Relaxed structures: Pca21 PtGeSe(010) on Fd-3m Si(100)

2 cells of PtGeSe(010) on 5 of Si(100), with [10-1] along [01-3]; the film is strained by +1.0% and +0.6% in the plane and −0.4% along its normal. The learned potential PET-MAD placed the film on the substrate, for up to three pairs of terminations. DFT then relaxed up to 6 Å on each side of the interface, with the rest of the substrate held and the rest of the film rigid, and the same atoms of each slab alone.

The interface (32 Ge, 10 H, 32 Pt, 32 Se and 85 Si atoms), relaxed in r2SCAN+rVV10:
191
Lattice="3.8403 7.6806 0 -7.6806 3.8403 0 0 0 60.48" pbc="T T F"
H -1.918 1.659 6.622
H -5.758 5.5 6.622
H -1.918 5.5 6.622
H 1.923 5.5 6.622
H -1.918 9.34 6.622
H -5.766 3.691 7.772
H -1.926 3.691 7.772
H -5.766 7.531 7.772
H -1.926 7.531 7.772
H 1.915 7.531 7.772
Si -1.92 2.223 7.996
Si -5.761 6.063 7.996
Si -1.92 6.063 7.996
Si 1.92 6.063 7.996
Si -1.92 9.904 7.996
Si -0.001 1.895 9.287
Si -3.842 5.736 9.287
Si -0.001 5.736 9.287
Si -3.842 9.576 9.287
Si -0.001 9.576 9.287
Si -3.84 3.818 10.643
Si 0 3.818 10.643
Si -3.84 7.658 10.643
Si 0 7.658 10.643
Si -3.84 11.498 10.643
Si -5.761 3.842 11.999
Si -1.921 3.842 11.999
Si 1.92 3.842 11.999
Si -1.921 7.683 11.999
Si 1.92 7.683 11.999
Si -1.92 1.92 13.354
Si -5.76 5.76 13.354
Si -1.92 5.76 13.354
Si 1.92 5.76 13.354
Si -1.92 9.601 13.354
Si -3.84 1.92 14.712
Si 0 1.92 14.712
Si -3.84 5.76 14.712
Si 0 5.76 14.712
Si -3.84 9.601 14.712
Si 0 0 16.07
Si -3.84 3.84 16.07
Si 0 3.84 16.07
Si -3.84 7.681 16.07
Si 0 7.681 16.07
Si -5.76 3.84 17.427
Si -1.92 3.84 17.427
Si 1.92 3.84 17.427
Si -1.92 7.681 17.427
Si 1.92 7.681 17.427
Si -1.92 1.92 18.785
Si -5.76 5.76 18.785
Si -1.92 5.76 18.785
Si 1.92 5.76 18.785
Si -1.92 9.601 18.785
Si -3.84 1.92 20.143
Si 0 1.92 20.143
Si -3.84 5.76 20.143
Si 0 5.76 20.143
Si -3.84 9.601 20.143
Si 0 0 21.5
Si -3.84 3.84 21.5
Si 0 3.84 21.5
Si -3.84 7.681 21.5
Si 0 7.681 21.5
Si -5.76 3.84 22.858
Si -1.92 3.84 22.858
Si 1.92 3.84 22.858
Si -1.92 7.681 22.858
Si 1.92 7.681 22.858
Si -1.92 1.92 24.216
Si -5.76 5.76 24.216
Si -1.92 5.76 24.216
Si 1.92 5.76 24.216
Si -1.92 9.601 24.216
Si -0.008 9.536 25.512
Si 0.025 1.927 25.637
Si 0.03 5.655 25.57
Si -3.861 5.83 25.565
Si -3.85 9.661 25.591
Si -3.872 3.814 26.749
Si 0.051 7.586 26.837
Si -0.015 0.023 27.04
Si -3.912 7.779 26.971
Si 0.098 3.817 27.085
Si -2.004 3.767 28.132
Si -1.881 7.652 28.128
Si -5.67 3.862 28.271
Si 1.844 7.781 28.355
Si -5.676 7.748 28.624
Si -2.625 5.703 29.224
Si -1.102 9.535 29.26
Si -2.575 2.035 29.619
Si -4.979 5.648 29.651
Si 1.647 6.061 29.948
Se -3.985 10.863 31.15
Se 0.393 2.853 31.198
Se -1.915 5.212 31.38
Se -1.487 8.636 31.373
Pt -2.024 2.702 31.938
Pt -5.691 4.862 31.915
Pt 0.139 6.571 31.919
Pt -3.938 8.523 32.085
Ge 1.964 8.035 32.627
Ge -4.381 2.853 32.661
Ge 1.357 4.568 32.699
Ge -3.798 6.168 32.714
Ge -1.532 3.689 34.214
Ge -6.739 5.178 34.178
Ge -0.938 7.089 34.193
Ge -3.441 9.517 34.311
Pt 0.835 3.712 34.935
Pt -2.869 5.668 34.926
Pt 2.862 7.619 34.903
Pt -1.064 9.499 34.897
Se -2.445 1.905 35.651
Se -4.941 4.286 35.656
Se 0.823 6.197 35.66
Se -4.356 7.665 35.654
Se 0.441 2.875 37.319
Se -2.059 5.247 37.314
Se -1.479 8.635 37.319
Se -3.979 11.008 37.314
Pt -2.039 2.762 38.059
Pt -5.779 4.721 38.06
Pt -0.019 6.641 38.06
Pt -3.96 8.522 38.059
Ge -4.423 2.755 38.757
Ge 1.337 4.675 38.757
Ge -3.865 6.134 38.751
Ge 1.895 8.054 38.751
Ge -1.544 3.716 40.282
Ge -6.744 5.174 40.286
Ge -0.984 7.094 40.286
Ge -3.464 9.476 40.282
Pt 0.842 3.72 40.979
Pt -2.9 5.683 40.976
Pt 2.861 7.603 40.976
Pt -1.078 9.48 40.979
Se -2.44 1.917 41.721
Se -4.939 4.281 41.721
Se 0.822 6.201 41.721
Se -4.361 7.677 41.721
Se 0.441 2.875 43.389
Se -2.059 5.247 43.384
Se -1.479 8.635 43.389
Se -3.979 11.008 43.384
Pt -2.039 2.762 44.129
Pt -5.779 4.721 44.13
Pt -0.019 6.641 44.13
Pt -3.96 8.522 44.129
Ge -4.423 2.755 44.826
Ge 1.337 4.675 44.826
Ge -3.865 6.134 44.82
Ge 1.895 8.054 44.82
Ge -1.544 3.716 46.352
Ge -6.744 5.174 46.356
Ge -0.984 7.094 46.356
Ge -3.464 9.476 46.352
Pt 0.842 3.72 47.049
Pt -2.9 5.683 47.045
Pt 2.861 7.603 47.045
Pt -1.078 9.48 47.049
Se -2.44 1.917 47.79
Se -4.939 4.281 47.791
Se 0.822 6.201 47.791
Se -4.361 7.677 47.79
Se 0.422 2.883 49.472
Se -2.054 5.263 49.469
Se -1.498 8.644 49.472
Se -3.974 11.024 49.469
Pt -2.034 2.805 50.202
Pt -5.798 4.75 50.203
Pt -0.038 6.67 50.203
Pt -3.955 8.566 50.202
Ge -4.421 2.81 50.844
Ge 1.339 4.73 50.844
Ge -3.894 6.187 50.843
Ge 1.866 8.107 50.843
Ge -1.554 3.723 52.499
Ge -6.737 5.193 52.497
Ge -0.977 7.113 52.497
Ge -3.474 9.484 52.499
Pt 0.888 3.781 53.019
Pt -2.965 5.7 53.018
Pt 2.796 7.62 53.018
Pt -1.032 9.541 53.019
Se -2.442 1.887 53.876
Se -4.928 4.257 53.876
Se 0.832 6.177 53.876
Se -4.362 7.648 53.876

The strained slab of Pca21 PtGeSe(010) alone (32 Ge, 32 Pt and 32 Se atoms), relaxed in r2SCAN+rVV10:
96
Lattice="3.8403 7.6806 0 -7.6806 3.8403 0 0 0 35.84" pbc="T T F"
Se 0.517 2.762 6.571
Se -1.975 5.131 6.57
Se -1.403 8.522 6.571
Se -3.895 10.892 6.57
Pt -1.927 2.759 7.444
Pt -5.778 4.675 7.443
Pt -0.018 6.595 7.443
Pt -3.847 8.519 7.444
Ge -4.369 2.697 7.971
Ge 1.392 4.617 7.971
Ge -3.788 6.09 7.97
Ge 1.973 8.011 7.97
Ge -1.48 3.747 9.612
Ge -6.728 5.198 9.61
Ge -0.967 7.118 9.61
Ge -3.4 9.507 9.612
Pt 0.906 3.726 10.25
Pt -2.864 5.671 10.248
Pt 2.896 7.591 10.248
Pt -1.015 9.487 10.25
Se -2.397 1.898 10.99
Se -4.886 4.269 10.991
Se 0.875 6.189 10.991
Se -4.317 7.659 10.99
Se 0.499 2.839 12.686
Se -2.002 5.212 12.681
Se -1.421 8.6 12.686
Se -3.922 10.973 12.681
Pt -1.982 2.727 13.426
Pt -5.722 4.685 13.427
Pt 0.038 6.606 13.427
Pt -3.903 8.487 13.426
Ge -4.366 2.72 14.123
Ge 1.394 4.64 14.123
Ge -3.808 6.099 14.117
Ge 1.952 8.019 14.117
Ge -1.486 3.68 15.649
Ge -3.407 9.441 15.649
Ge -6.687 5.139 15.653
Ge -0.927 7.059 15.653
Pt 0.899 3.685 16.346
Pt -2.843 5.647 16.343
Pt 2.918 7.567 16.343
Pt -1.021 9.445 16.346
Se -2.383 1.881 17.087
Se -4.881 4.246 17.088
Se 0.879 6.166 17.088
Se -4.303 7.642 17.087
Se 0.499 2.839 18.756
Se -2.002 5.212 18.751
Se -1.421 8.6 18.756
Se -3.922 10.973 18.751
Pt -1.982 2.727 19.496
Pt -5.722 4.685 19.497
Pt 0.038 6.606 19.497
Pt -3.903 8.487 19.496
Ge -4.366 2.72 20.193
Ge 1.394 4.64 20.193
Ge -3.808 6.099 20.187
Ge 1.952 8.019 20.187
Ge -1.486 3.68 21.719
Ge -6.687 5.139 21.723
Ge -0.927 7.059 21.723
Ge -3.407 9.441 21.719
Pt 0.899 3.685 22.416
Pt -2.843 5.647 22.412
Pt 2.918 7.567 22.412
Pt -1.021 9.445 22.416
Se -2.383 1.881 23.157
Se -4.881 4.246 23.158
Se 0.879 6.166 23.158
Se -4.303 7.642 23.157
Se 0.479 2.848 24.839
Se -1.997 5.228 24.836
Se -1.441 8.608 24.839
Se -3.917 10.988 24.836
Pt -1.977 2.77 25.569
Pt -5.741 4.714 25.569
Pt 0.019 6.634 25.569
Pt -3.897 8.53 25.569
Ge -4.364 2.774 26.211
Ge 1.396 4.694 26.211
Ge -3.837 6.152 26.21
Ge 1.923 8.072 26.21
Ge -1.497 3.688 27.866
Ge -6.68 5.157 27.864
Ge -0.919 7.077 27.864
Ge -3.417 9.448 27.866
Pt 0.945 3.746 28.386
Pt -2.908 5.664 28.385
Pt 2.853 7.585 28.385
Pt -0.975 9.506 28.386
Se -2.385 1.852 29.243
Se -4.871 4.221 29.242
Se 0.889 6.141 29.242
Se -4.305 7.612 29.243
